Relaxed structures from a DFT study of these cases:
- a 2-atom Ag cluster on α-cristobalite SiO2(101) with 4.9 single silanols per nm²
- a single Ag adatom on α-cristobalite SiO2(101) with 4.9 single silanols per nm²
- a 3-atom Ag cluster on α-cristobalite SiO2(101) with 4.9 single silanols per nm²
- a 4-atom Ag cluster on α-cristobalite SiO2(101) with 4.9 single silanols per nm²
- a 5-atom Ag cluster on α-cristobalite SiO2(101) with 4.9 single silanols per nm²
- a 6-atom Ag cluster on α-cristobalite SiO2(101) with 4.9 single silanols per nm²

They can include metastable forms and reference structures, such as a clean host or a free molecule. Learned potentials proposed many of the starting structures, and made any amorphous part.

A slab (Ag2H16O64Si32), relaxed in rev-vdW-DF2 with the first 40 atoms held:
114
Lattice="12.8567 0 0 -2.0524 12.6918 0 0 0 26.8" pbc="T T F"
H 7.08 2.814 2
H 3.353 5.987 2
H -0.375 9.16 2
H 8.755 12.333 2
H 1.73 0.184 2.474
H 10.859 3.357 2.474
H 7.132 6.53 2.474
H 3.405 9.703 2.474
O 5.86 1.102 3.332
O 2.133 4.275 3.332
O 11.262 7.448 3.332
O 7.535 10.621 3.332
Si 6.589 2.542 3.355
Si 2.862 5.715 3.355
Si -0.866 8.888 3.355
Si 8.264 12.061 3.355
Si 2.254 0.294 3.843
O 9.267 0.518 3.774
Si 11.383 3.467 3.843
O 5.539 3.691 3.774
Si 7.656 6.64 3.843
O 1.812 6.864 3.774
Si 3.929 9.813 3.843
O 10.941 10.037 3.774
O 0 2.816 3.898
O 9.129 5.989 3.898
O 5.402 9.162 3.898
O 1.675 12.335 3.898
Si 5.232 0.017 4.345
O 2.383 1.84 4.29
Si 1.505 3.19 4.345
O 11.512 5.013 4.29
Si 10.634 6.363 4.345
O 7.785 8.186 4.29
Si 6.907 9.536 4.345
O 4.058 11.359 4.29
O 7.806 2.578 4.414
O 4.078 5.75 4.414
O 0.351 8.923 4.414
O 9.48 12.096 4.414
Si 9.106 1.717 4.877
O 10.418 2.673 4.891
Si 5.374 4.887 4.871
O 6.688 5.843 4.892
Si 1.654 8.063 4.868
O 2.961 9.025 4.888
Si 10.78 11.232 4.873
O -0.769 12.195 4.891
O 5.262 0.673 5.83
O 1.5 3.834 5.839
O 10.679 6.994 5.841
O 6.933 10.181 5.836
O 8.911 1.16 6.396
O 5.118 4.307 6.368
O 1.473 7.482 6.374
O 10.58 10.635 6.375
O 1.726 11.69 7.233
Si 4.575 0.42 7.272
O 0.085 2.171 7.33
Si 0.858 3.61 7.309
O 9.21 5.319 7.263
Si 10 6.743 7.29
O 5.512 8.476 7.267
Si 6.272 9.918 7.291
O 3.541 1.626 7.607
O 8.959 7.956 7.59
O 5.226 11.117 7.629
O -0.171 4.813 7.666
Si 9.379 1.351 7.95
Si 5.66 4.476 7.898
Si 1.976 7.715 7.909
Si 11.075 10.825 7.919
O 7.133 3.812 8.022
O 10.858 0.717 8.192
O 3.437 7.058 8.164
O -0.299 10.209 8.156
O 5.826 6.042 8.306
O 2.135 9.29 8.274
O -1.649 12.403 8.29
O 5.73 0.438 8.419
Si 12.415 1.085 8.425
O 9.515 2.914 8.386
O 2.045 3.66 8.418
Si 8.642 4.292 8.401
O 11.147 6.795 8.447
Si 4.993 7.434 8.421
O 7.436 9.962 8.431
Si 1.245 10.643 8.395
Si 3.329 2.736 8.784
Si -0.36 5.955 8.814
Si 8.741 9.049 8.781
Si 4.991 12.242 8.788
O 8.329 0.542 8.895
O 4.64 3.693 8.902
O 0.897 6.985 8.875
O 10.03 10.041 8.893
O 8.742 5.101 9.819
O -0.226 1.698 9.947
O 5.216 8.119 9.895
O 1.456 11.347 9.864
H 0.704 1.847 10.225
O 2.906 1.99 10.186
O -0.508 5.168 10.237
H 8.65 7.328 10.231
H 6.133 8.079 10.234
O 8.386 8.269 10.18
H 2.37 11.303 10.211
O 4.6 11.519 10.208
H 3.26 1.095 10.339
H 5.005 10.655 10.399
H 8.966 4.574 10.634
H -0.763 5.66 11.032
Ag 11.005 2.811 11.245
Ag 9.147 3.607 12.818

A slab (Ag2H16O64Si32), relaxed in PBEsol with the first 40 atoms held:
114
Lattice="12.8567 0 0 -2.0524 12.6918 0 0 0 26.8" pbc="T T F"
H 7.08 2.814 2
H 3.353 5.987 2
H -0.375 9.16 2
H 8.755 12.333 2
H 1.73 0.184 2.474
H 10.859 3.357 2.474
H 7.132 6.53 2.474
H 3.405 9.703 2.474
O 5.86 1.102 3.332
O 2.133 4.275 3.332
O 11.262 7.448 3.332
O 7.535 10.621 3.332
Si 6.589 2.542 3.355
Si 2.862 5.715 3.355
Si -0.866 8.888 3.355
Si 8.264 12.061 3.355
Si 2.254 0.294 3.843
O 9.267 0.518 3.774
Si 11.383 3.467 3.843
O 5.539 3.691 3.774
Si 7.656 6.64 3.843
O 1.812 6.864 3.774
Si 3.929 9.813 3.843
O 10.941 10.037 3.774
O 0 2.816 3.898
O 9.129 5.989 3.898
O 5.402 9.162 3.898
O 1.675 12.335 3.898
Si 5.232 0.017 4.345
O 2.383 1.84 4.29
Si 1.505 3.19 4.345
O 11.512 5.013 4.29
Si 10.634 6.363 4.345
O 7.785 8.186 4.29
Si 6.907 9.536 4.345
O 4.058 11.359 4.29
O 7.806 2.578 4.414
O 4.078 5.75 4.414
O 0.351 8.923 4.414
O 9.48 12.096 4.414
Si 9.107 1.714 4.865
O 10.409 2.678 4.881
Si 5.38 4.893 4.872
O 6.689 5.847 4.881
Si 1.648 8.063 4.868
O 2.96 9.015 4.882
Si 10.787 11.241 4.861
O -0.768 12.201 4.877
O 5.264 0.664 5.829
O 1.547 3.843 5.824
O 10.599 6.996 5.843
O 6.946 10.144 5.847
O 8.924 1.11 6.363
O 5.203 4.355 6.401
O 1.398 7.511 6.375
O 10.63 10.682 6.373
O 0.011 2.204 7.204
O 1.797 11.644 7.248
Si 4.6 0.395 7.276
Si 0.842 3.599 7.254
Si 9.967 6.814 7.323
O 5.458 8.495 7.283
Si 6.271 9.905 7.297
O 9.157 5.396 7.365
O 3.551 1.589 7.601
O -0.168 4.825 7.567
O 5.244 11.133 7.582
O 8.978 8.034 7.706
Si 9.385 1.326 7.909
Si 1.901 7.678 7.916
Si -1.757 10.944 7.911
Si 5.62 4.54 7.965
O 3.374 7.032 8.068
O 10.867 0.748 8.203
O 9.486 2.91 8.24
O -0.297 10.315 8.216
O 7.099 3.934 8.265
O 2.046 9.234 8.348
O -1.615 12.522 8.262
O 5.765 0.452 8.407
Si 12.414 1.181 8.393
O 1.989 3.592 8.403
Si 8.663 4.281 8.434
O 5.73 6.094 8.424
O 11.166 6.826 8.413
Si 4.887 7.487 8.43
Si 1.266 10.653 8.437
O 7.397 9.955 8.463
Si 3.298 2.699 8.763
Si -0.41 5.901 8.762
Si 5.011 12.229 8.758
O 8.343 0.537 8.876
O 4.571 3.704 8.883
O 0.885 6.872 8.902
Si 8.777 9.182 8.861
O 10.016 10.226 8.86
O -0.182 1.913 9.839
O 5.02 8.285 9.847
O 1.551 11.384 9.876
O 8.96 4.822 9.971
H 0.752 1.869 10.143
O 12.011 5.099 10.128
O 2.904 1.946 10.164
H -0.516 4.181 10.216
H 9.911 4.985 10.188
H 4.926 10.533 10.228
H 2.494 11.361 10.155
O 4.619 11.46 10.152
H 3.226 1.029 10.268
O 8.739 8.61 10.371
H 5.382 7.782 10.634
H 7.933 8.204 10.766
Ag 7.454 5.933 11.206
Ag 6.058 7.345 12.762

A slab (Ag2H16O64Si32), relaxed in rev-vdW-DF2 with the first 40 atoms held:
114
Lattice="12.8567 0 0 -2.0524 12.6918 0 0 0 26.8" pbc="T T F"
H 7.08 2.814 2
H 3.353 5.987 2
H -0.375 9.16 2
H 8.755 12.333 2
H 1.73 0.184 2.474
H 10.859 3.357 2.474
H 7.132 6.53 2.474
H 3.405 9.703 2.474
O 5.86 1.102 3.332
O 2.133 4.275 3.332
O 11.262 7.448 3.332
O 7.535 10.621 3.332
Si 6.589 2.542 3.355
Si 2.862 5.715 3.355
Si -0.866 8.888 3.355
Si 8.264 12.061 3.355
Si 2.254 0.294 3.843
O 9.267 0.518 3.774
Si 11.383 3.467 3.843
O 5.539 3.691 3.774
Si 7.656 6.64 3.843
O 1.812 6.864 3.774
Si 3.929 9.813 3.843
O 10.941 10.037 3.774
O 0 2.816 3.898
O 9.129 5.989 3.898
O 5.402 9.162 3.898
O 1.675 12.335 3.898
Si 5.232 0.017 4.345
O 2.383 1.84 4.29
Si 1.505 3.19 4.345
O 11.512 5.013 4.29
Si 10.634 6.363 4.345
O 7.785 8.186 4.29
Si 6.907 9.536 4.345
O 4.058 11.359 4.29
O 7.806 2.578 4.414
O 4.078 5.75 4.414
O 0.351 8.923 4.414
O 9.48 12.096 4.414
Si 9.106 1.713 4.87
O 10.412 2.678 4.891
Si 5.379 4.889 4.874
O 6.69 5.848 4.892
Si 1.648 8.06 4.871
O 2.961 9.016 4.892
Si 10.784 11.236 4.868
O -0.767 12.199 4.888
O 5.26 0.667 5.834
O 1.537 3.847 5.83
O 10.615 7.011 5.839
O 6.947 10.165 5.843
O 8.908 1.107 6.368
O 5.187 4.318 6.388
O 1.404 7.477 6.37
O 10.606 10.652 6.371
O 0.057 2.174 7.235
Si 4.602 0.403 7.291
Si 0.851 3.595 7.273
O 9.203 5.367 7.346
Si 9.979 6.806 7.317
O 5.476 8.502 7.279
Si 6.275 9.924 7.297
O 1.803 11.647 7.269
O 3.55 1.596 7.63
O -0.181 4.803 7.606
O 5.238 11.141 7.601
O 8.957 8.008 7.692
Si 9.415 1.306 7.906
Si 5.66 4.508 7.938
Si 1.943 7.647 7.901
Si -1.739 10.882 7.904
O 3.414 6.977 8.041
O 10.893 0.683 8.142
O -0.274 10.228 8.15
O 7.138 3.871 8.187
O 9.556 2.891 8.252
O 2.114 9.212 8.304
O -1.577 12.461 8.26
O 5.769 0.46 8.428
Si 12.437 1.117 8.39
O 2.009 3.614 8.418
Si 8.694 4.25 8.412
O 5.805 6.073 8.36
O 11.179 6.842 8.412
Si 4.929 7.449 8.399
Si 1.279 10.603 8.417
O 7.413 9.971 8.459
Si 3.32 2.723 8.787
Si -0.397 5.916 8.78
Si 5.024 12.245 8.782
O 8.366 0.544 8.89
O 4.61 3.711 8.892
O 0.917 6.868 8.902
Si 8.772 9.154 8.854
O 10.049 10.157 8.876
O 5.079 8.22 9.836
O -0.218 1.812 9.864
O 1.498 11.286 9.893
O 8.904 4.821 9.955
H 0.692 1.759 10.222
O 2.934 2.007 10.212
H 9.832 4.998 10.227
O -0.827 5.17 10.182
H 2.416 11.249 10.23
O 4.657 11.49 10.192
H 5.015 10.59 10.312
H 3.344 1.147 10.41
H -0.449 4.289 10.352
O 8.679 8.535 10.353
H 5.223 7.664 10.646
H 7.823 8.214 10.694
Ag 7.256 5.735 11.308
Ag 5.54 6.821 12.864

A slab (Ag3H16O64Si32, net moment 1 μB), relaxed in r2SCAN+rVV10 with the first 40 atoms held:
115
Lattice="12.8567 0 0 -2.0524 12.6918 0 0 0 26.8" pbc="T T F"
H 7.08 2.814 2
H 3.353 5.987 2
H -0.375 9.16 2
H 8.755 12.333 2
H 1.73 0.184 2.474
H 10.859 3.357 2.474
H 7.132 6.53 2.474
H 3.405 9.703 2.474
O 5.86 1.102 3.332
O 2.133 4.275 3.332
O 11.262 7.448 3.332
O 7.535 10.621 3.332
Si 6.589 2.542 3.355
Si 2.862 5.715 3.355
Si -0.866 8.888 3.355
Si 8.264 12.061 3.355
Si 2.254 0.294 3.843
O 9.267 0.518 3.774
Si 11.383 3.467 3.843
O 5.539 3.691 3.774
Si 7.656 6.64 3.843
O 1.812 6.864 3.774
Si 3.929 9.813 3.843
O 10.941 10.037 3.774
O 0 2.816 3.898
O 9.129 5.989 3.898
O 5.402 9.162 3.898
O 1.675 12.335 3.898
Si 5.232 0.017 4.345
O 2.383 1.84 4.29
Si 1.505 3.19 4.345
O 11.512 5.013 4.29
Si 10.634 6.363 4.345
O 7.785 8.186 4.29
Si 6.907 9.536 4.345
O 4.058 11.359 4.29
O 7.806 2.578 4.414
O 4.078 5.75 4.414
O 0.351 8.923 4.414
O 9.48 12.096 4.414
Si 10.781 11.24 4.849
Si 9.103 1.719 4.856
O 10.409 2.671 4.866
Si 5.379 4.893 4.853
O 6.681 5.849 4.864
Si 1.649 8.062 4.85
O 2.951 9.021 4.866
O -0.773 12.194 4.866
O 5.228 0.658 5.826
O 1.527 3.821 5.829
O 10.664 7.012 5.821
O 6.937 10.163 5.834
O 1.443 7.47 6.339
O 10.598 10.662 6.344
O 8.891 1.154 6.355
O 5.199 4.325 6.354
O 9.268 5.283 7.212
O 5.442 8.511 7.224
Si 4.591 0.448 7.291
O 0.094 2.167 7.282
Si 0.88 3.584 7.285
Si 10.006 6.724 7.259
Si 6.256 9.91 7.271
O 1.76 11.713 7.308
O 3.582 1.652 7.647
O -0.143 4.794 7.609
O 8.942 7.891 7.607
O 5.259 11.13 7.614
Si 9.402 1.325 7.885
Si 5.697 4.538 7.882
Si 1.938 7.671 7.867
Si 11.065 10.862 7.88
O 10.873 0.689 8.056
O 7.171 3.924 8.107
O 3.406 7.045 8.087
O -0.316 10.242 8.124
O 2.075 9.246 8.213
O 9.531 2.882 8.3
O 5.819 6.108 8.258
O -1.672 12.417 8.287
O 5.784 0.458 8.379
Si 12.401 1.109 8.381
O 2.044 3.624 8.403
Si 8.719 4.275 8.366
O 11.159 6.776 8.392
Si 4.939 7.457 8.354
O 7.403 9.872 8.418
Si 1.233 10.608 8.361
Si 8.749 9.035 8.736
Si 3.377 2.788 8.799
O 4.657 3.773 8.844
Si -0.378 5.913 8.759
O 0.892 6.916 8.839
O 10 10.052 8.787
Si 5.025 12.26 8.754
O 8.371 0.532 8.85
O -0.229 1.845 9.814
O 8.93 5.011 9.81
O 5.108 8.151 9.821
O 1.41 11.197 9.888
H 9.817 4.938 10.189
O -0.734 5.199 10.176
H 8.743 7.374 10.233
O 8.537 8.319 10.197
H 2.306 11.408 10.194
O 4.625 11.546 10.163
O 3.214 2.136 10.268
H 5.951 8.011 10.266
H -0.297 4.365 10.382
H 5.009 10.684 10.355
H 2.336 1.824 10.511
H 12.455 1.304 10.622
Ag -0.43 11 11.282
Ag 10.356 9.525 11.796
Ag 10.278 12.24 12.185

A slab (Ag3H16O64Si32, net moment 1 μB), relaxed in r2SCAN+rVV10 with the first 40 atoms held:
115
Lattice="12.8567 0 0 -2.0524 12.6918 0 0 0 26.8" pbc="T T F"
H 7.08 2.814 2
H 3.353 5.987 2
H -0.375 9.16 2
H 8.755 12.333 2
H 1.73 0.184 2.474
H 10.859 3.357 2.474
H 7.132 6.53 2.474
H 3.405 9.703 2.474
O 5.86 1.102 3.332
O 2.133 4.275 3.332
O 11.262 7.448 3.332
O 7.535 10.621 3.332
Si 6.589 2.542 3.355
Si 2.862 5.715 3.355
Si -0.866 8.888 3.355
Si 8.264 12.061 3.355
Si 2.254 0.294 3.843
O 9.267 0.518 3.774
Si 11.383 3.467 3.843
O 5.539 3.691 3.774
Si 7.656 6.64 3.843
O 1.812 6.864 3.774
Si 3.929 9.813 3.843
O 10.941 10.037 3.774
O 0 2.816 3.898
O 9.129 5.989 3.898
O 5.402 9.162 3.898
O 1.675 12.335 3.898
Si 5.232 0.017 4.345
O 2.383 1.84 4.29
Si 1.505 3.19 4.345
O 11.512 5.013 4.29
Si 10.634 6.363 4.345
O 7.785 8.186 4.29
Si 6.907 9.536 4.345
O 4.058 11.359 4.29
O 7.806 2.578 4.414
O 4.078 5.75 4.414
O 0.351 8.923 4.414
O 9.48 12.096 4.414
Si 5.377 4.893 4.849
Si 1.652 8.065 4.846
Si 9.104 1.719 4.856
O 10.408 2.673 4.866
O 6.681 5.846 4.866
O 2.951 9.024 4.865
Si 10.78 11.237 4.856
O -0.774 12.194 4.864
O 5.246 0.662 5.824
O 1.5 3.831 5.829
O 10.665 7 5.823
O 6.934 10.177 5.826
O 5.167 4.316 6.342
O 1.474 7.463 6.333
O 8.9 1.157 6.358
O 10.609 10.659 6.357
O 5.504 8.5 7.242
Si 4.599 0.433 7.279
O 0.115 2.139 7.276
Si 0.865 3.571 7.288
O 9.218 5.335 7.258
Si 10.003 6.752 7.268
Si 6.289 9.917 7.279
O 1.765 11.704 7.276
O 3.591 1.638 7.637
O 8.978 7.955 7.592
O 5.269 11.12 7.634
O -0.18 4.749 7.667
Si 9.408 1.342 7.887
Si 5.699 4.51 7.858
Si 1.991 7.675 7.852
Si 11.09 10.856 7.894
O 7.16 3.857 8.036
O 10.877 0.71 8.074
O 3.457 7.052 8.087
O -0.287 10.244 8.13
O 5.856 6.073 8.242
O 2.111 9.249 8.194
O 9.533 2.901 8.297
O -1.65 12.415 8.284
O 5.776 0.443 8.388
Si 12.41 1.094 8.39
O 2.048 3.623 8.387
Si 8.688 4.272 8.368
O 11.178 6.768 8.38
Si 4.998 7.439 8.364
O 7.45 9.915 8.404
Si 1.262 10.608 8.356
O 8.37 0.549 8.847
Si 3.369 2.782 8.769
O 4.659 3.755 8.84
Si -0.345 5.937 8.754
O 0.942 6.903 8.807
Si 8.781 9.059 8.766
O 10.047 10.062 8.84
Si 5.035 12.264 8.757
O 5.186 8.093 9.841
O 12.525 1.754 9.866
O 8.926 4.882 9.855
O 1.505 11.215 9.868
H 8.694 5.801 10.037
O 8.508 8.239 10.143
H 2.437 11.264 10.143
H 0.548 1.848 10.25
O 3.018 2.127 10.213
H 6.064 8.018 10.234
O 4.627 11.584 10.183
O -0.502 5.343 10.278
H 11.646 4.702 10.417
H 5.121 10.815 10.484
H 3.65 1.534 10.625
H 8.985 8.528 10.961
Ag 0.235 9.773 11.387
Ag -0.618 7.35 11.586
Ag 10.604 9.276 12.421

A slab (Ag3H16O64Si32, net moment 1 μB), relaxed in r2SCAN+rVV10 with the first 40 atoms held:
115
Lattice="12.8567 0 0 -2.0524 12.6918 0 0 0 26.8" pbc="T T F"
H 7.08 2.814 2
H 3.353 5.987 2
H -0.375 9.16 2
H 8.755 12.333 2
H 1.73 0.184 2.474
H 10.859 3.357 2.474
H 7.132 6.53 2.474
H 3.405 9.703 2.474
O 5.86 1.102 3.332
O 2.133 4.275 3.332
O 11.262 7.448 3.332
O 7.535 10.621 3.332
Si 6.589 2.542 3.355
Si 2.862 5.715 3.355
Si -0.866 8.888 3.355
Si 8.264 12.061 3.355
Si 2.254 0.294 3.843
O 9.267 0.518 3.774
Si 11.383 3.467 3.843
O 5.539 3.691 3.774
Si 7.656 6.64 3.843
O 1.812 6.864 3.774
Si 3.929 9.813 3.843
O 10.941 10.037 3.774
O 0 2.816 3.898
O 9.129 5.989 3.898
O 5.402 9.162 3.898
O 1.675 12.335 3.898
Si 5.232 0.017 4.345
O 2.383 1.84 4.29
Si 1.505 3.19 4.345
O 11.512 5.013 4.29
Si 10.634 6.363 4.345
O 7.785 8.186 4.29
Si 6.907 9.536 4.345
O 4.058 11.359 4.29
O 7.806 2.578 4.414
O 4.078 5.75 4.414
O 0.351 8.923 4.414
O 9.48 12.096 4.414
Si 5.372 4.89 4.849
Si 9.107 1.722 4.85
O 10.41 2.676 4.865
O 6.68 5.84 4.868
Si 1.65 8.065 4.85
O 2.954 9.02 4.866
Si 10.779 11.236 4.854
O -0.775 12.193 4.866
O 5.279 0.662 5.82
O 1.526 3.837 5.825
O 10.692 6.992 5.828
O 6.893 10.162 5.839
O 5.124 4.298 6.332
O 1.451 7.488 6.345
O 8.938 1.155 6.352
O 10.589 10.654 6.35
O 9.239 5.328 7.234
O 1.831 11.625 7.213
Si 4.642 0.362 7.265
O 0.18 2.117 7.263
Si 0.918 3.558 7.288
Si 10.045 6.73 7.279
O 5.584 8.451 7.336
Si 6.313 9.896 7.326
O 3.586 1.534 7.622
O 9.032 7.936 7.616
O -0.129 4.719 7.685
O 5.268 11.061 7.743
Si 5.694 4.455 7.836
Si 9.444 1.363 7.876
O 7.167 3.804 7.927
Si 1.994 7.664 7.86
Si -1.737 10.822 7.873
O 3.455 7.008 8.021
O -0.254 10.212 8.044
O 10.921 0.746 8.096
O 9.56 2.927 8.277
Si 8.665 4.277 8.323
O 5.824 5.999 8.27
O 2.133 9.221 8.271
Si 1.284 10.59 8.34
O -1.615 12.385 8.27
O 5.809 0.402 8.381
Si 12.47 1.071 8.364
O 2.113 3.586 8.38
O 11.21 6.722 8.404
Si 4.982 7.378 8.398
O 7.528 9.949 8.391
Si 3.393 2.676 8.749
O 8.414 0.566 8.819
O 4.71 3.625 8.838
Si -0.312 5.891 8.784
O 0.95 6.899 8.831
Si 8.819 9.053 8.773
Si 5.089 12.266 8.811
O 10.109 10.032 8.852
O 8.75 5.053 9.749
O 1.454 11.298 9.802
O -0.206 1.727 9.856
O 5.029 7.959 9.905
H 0.695 1.863 10.181
O 3.055 1.983 10.186
O -0.481 5.144 10.224
H 8.706 7.38 10.246
O 8.505 8.323 10.187
H 3.339 1.069 10.31
H 5.874 8.233 10.276
H 2.283 11.12 10.262
O 4.851 11.636 10.288
H 8.676 4.48 10.54
Ag 6.224 2.478 10.812
Ag 10.907 2.966 11.006
H -0.423 5.675 11.022
H 5.016 12.249 11.017
Ag 8.541 2.443 11.977

A slab (Ag3H16O64Si32, net moment 1 μB), relaxed in r2SCAN+rVV10 with the first 40 atoms held:
115
Lattice="12.8567 0 0 -2.0524 12.6918 0 0 0 26.8" pbc="T T F"
H 7.08 2.814 2
H 3.353 5.987 2
H -0.375 9.16 2
H 8.755 12.333 2
H 1.73 0.184 2.474
H 10.859 3.357 2.474
H 7.132 6.53 2.474
H 3.405 9.703 2.474
O 5.86 1.102 3.332
O 2.133 4.275 3.332
O 11.262 7.448 3.332
O 7.535 10.621 3.332
Si 6.589 2.542 3.355
Si 2.862 5.715 3.355
Si -0.866 8.888 3.355
Si 8.264 12.061 3.355
Si 2.254 0.294 3.843
O 9.267 0.518 3.774
Si 11.383 3.467 3.843
O 5.539 3.691 3.774
Si 7.656 6.64 3.843
O 1.812 6.864 3.774
Si 3.929 9.813 3.843
O 10.941 10.037 3.774
O 0 2.816 3.898
O 9.129 5.989 3.898
O 5.402 9.162 3.898
O 1.675 12.335 3.898
Si 5.232 0.017 4.345
O 2.383 1.84 4.29
Si 1.505 3.19 4.345
O 11.512 5.013 4.29
Si 10.634 6.363 4.345
O 7.785 8.186 4.29
Si 6.907 9.536 4.345
O 4.058 11.359 4.29
O 7.806 2.578 4.414
O 4.078 5.75 4.414
O 0.351 8.923 4.414
O 9.48 12.096 4.414
Si 9.107 1.724 4.85
Si 5.373 4.89 4.85
Si 1.651 8.065 4.85
O 10.411 2.676 4.865
O 6.68 5.842 4.866
O 2.953 9.021 4.865
Si 10.78 11.235 4.853
O -0.776 12.194 4.865
O 5.262 0.655 5.825
O 1.518 3.843 5.821
O 10.68 6.995 5.827
O 6.903 10.165 5.835
O 5.141 4.293 6.331
O 1.459 7.479 6.342
O 10.59 10.649 6.348
O 8.935 1.177 6.361
O 9.213 5.343 7.232
O 1.763 11.661 7.224
Si 4.601 0.384 7.267
O 0.141 2.146 7.255
Si 0.89 3.586 7.278
Si 10.021 6.746 7.275
O 5.527 8.495 7.317
Si 6.286 9.925 7.309
O 3.575 1.584 7.613
O 9.008 7.957 7.603
O -0.155 4.756 7.652
O 5.27 11.126 7.679
Si 5.678 4.473 7.847
Si 9.416 1.382 7.892
Si 1.978 7.677 7.863
Si 11.095 10.828 7.878
O 7.153 3.828 7.981
O 10.892 0.763 8.127
O 3.439 7.032 8.067
O -0.285 10.22 8.091
O 5.819 6.032 8.23
O 2.111 9.242 8.242
O -1.643 12.399 8.25
Si 12.45 1.085 8.345
O 9.542 2.943 8.316
Si 8.655 4.303 8.342
O 5.753 0.391 8.397
O 2.072 3.615 8.376
O 11.182 6.747 8.402
Si 4.977 7.405 8.392
O 7.483 9.958 8.397
Si 1.259 10.606 8.353
Si 3.367 2.722 8.747
O 8.365 0.603 8.83
O 4.664 3.683 8.835
Si -0.339 5.91 8.772
O 0.92 6.922 8.827
Si 8.781 9.066 8.765
O 10.063 10.054 8.849
Si 5.051 12.283 8.797
O -0.203 1.739 9.842
O 8.775 5.092 9.758
O 1.453 11.278 9.826
O 5.09 7.98 9.899
H 0.704 1.915 10.138
O 2.972 2.026 10.167
O -0.509 5.136 10.194
H 8.713 7.393 10.242
H 5.97 8.165 10.246
O 8.46 8.322 10.173
H 2.315 11.153 10.241
O 4.769 11.665 10.268
H 3.368 1.172 10.371
H 8.899 4.56 10.571
H 5.492 11.691 10.916
Ag 10.857 2.623 10.995
H -0.505 5.653 11.003
Ag 9.375 0.567 11.964
Ag 8.871 3.172 12.554

A slab (Ag3H16O64Si32, net moment 1 μB), relaxed in r2SCAN+rVV10 with the first 40 atoms held:
115
Lattice="12.8567 0 0 -2.0524 12.6918 0 0 0 26.8" pbc="T T F"
H 7.08 2.814 2
H 3.353 5.987 2
H -0.375 9.16 2
H 8.755 12.333 2
H 1.73 0.184 2.474
H 10.859 3.357 2.474
H 7.132 6.53 2.474
H 3.405 9.703 2.474
O 5.86 1.102 3.332
O 2.133 4.275 3.332
O 11.262 7.448 3.332
O 7.535 10.621 3.332
Si 6.589 2.542 3.355
Si 2.862 5.715 3.355
Si -0.866 8.888 3.355
Si 8.264 12.061 3.355
Si 2.254 0.294 3.843
O 9.267 0.518 3.774
Si 11.383 3.467 3.843
O 5.539 3.691 3.774
Si 7.656 6.64 3.843
O 1.812 6.864 3.774
Si 3.929 9.813 3.843
O 10.941 10.037 3.774
O 0 2.816 3.898
O 9.129 5.989 3.898
O 5.402 9.162 3.898
O 1.675 12.335 3.898
Si 5.232 0.017 4.345
O 2.383 1.84 4.29
Si 1.505 3.19 4.345
O 11.512 5.013 4.29
Si 10.634 6.363 4.345
O 7.785 8.186 4.29
Si 6.907 9.536 4.345
O 4.058 11.359 4.29
O 7.806 2.578 4.414
O 4.078 5.75 4.414
O 0.351 8.923 4.414
O 9.48 12.096 4.414
Si 5.378 4.894 4.844
Si 9.106 1.717 4.851
O 10.405 2.678 4.866
O 6.681 5.849 4.867
Si 1.649 8.063 4.853
O 2.953 9.018 4.865
Si 10.78 11.237 4.853
O -0.775 12.195 4.864
O 5.231 0.658 5.83
O 1.536 3.836 5.822
O 10.641 7.014 5.822
O 6.93 10.171 5.827
O 8.921 1.129 6.345
O 5.195 4.305 6.335
O 1.453 7.466 6.342
O 10.595 10.658 6.348
O 0.082 2.171 7.232
Si 4.608 0.429 7.302
Si 0.87 3.585 7.265
O 9.23 5.384 7.301
Si 10.011 6.81 7.289
O 5.483 8.56 7.314
Si 6.29 9.964 7.29
O 1.816 11.682 7.318
O -0.149 4.792 7.602
O 8.998 8.01 7.644
O 5.289 11.187 7.616
O 3.581 1.624 7.667
Si 9.438 1.342 7.865
Si 5.692 4.53 7.854
Si 1.971 7.661 7.865
Si -1.734 10.869 7.868
O 10.904 0.718 8.092
O 7.161 3.893 8.095
O 3.443 7.019 8.06
O -0.271 10.226 8.067
O 9.571 2.922 8.2
O 5.843 6.095 8.223
O 2.111 9.224 8.232
O -1.6 12.44 8.226
Si 8.707 4.268 8.338
O 5.802 0.49 8.394
Si 12.448 1.104 8.355
O 2.024 3.595 8.397
O 11.199 6.815 8.382
Si 4.969 7.452 8.372
O 7.463 9.991 8.401
Si 1.266 10.595 8.395
Si -0.361 5.922 8.747
Si 3.369 2.783 8.784
O 4.644 3.78 8.821
O 0.938 6.881 8.841
Si 8.794 9.149 8.792
O 10.079 10.122 8.848
Si 5.058 12.31 8.764
O 8.393 0.604 8.852
O -0.212 1.773 9.828
O 5.214 8.11 9.844
O 8.835 4.852 9.875
O 1.395 11.176 9.899
H 9.714 5.082 10.209
O -0.751 5.21 10.16
H 2.282 11.318 10.249
O 4.705 11.608 10.187
H 0.637 1.618 10.259
O 3.075 2.173 10.257
O 8.599 8.486 10.257
H -0.349 4.356 10.354
H 5.177 10.804 10.425
H 7.696 8.234 10.479
H 5.052 7.514 10.605
H 3.82 2.08 10.87
Ag 6.917 4.889 11.119
Ag 4.615 5.566 12.104
Ag 5.585 3.036 12.472
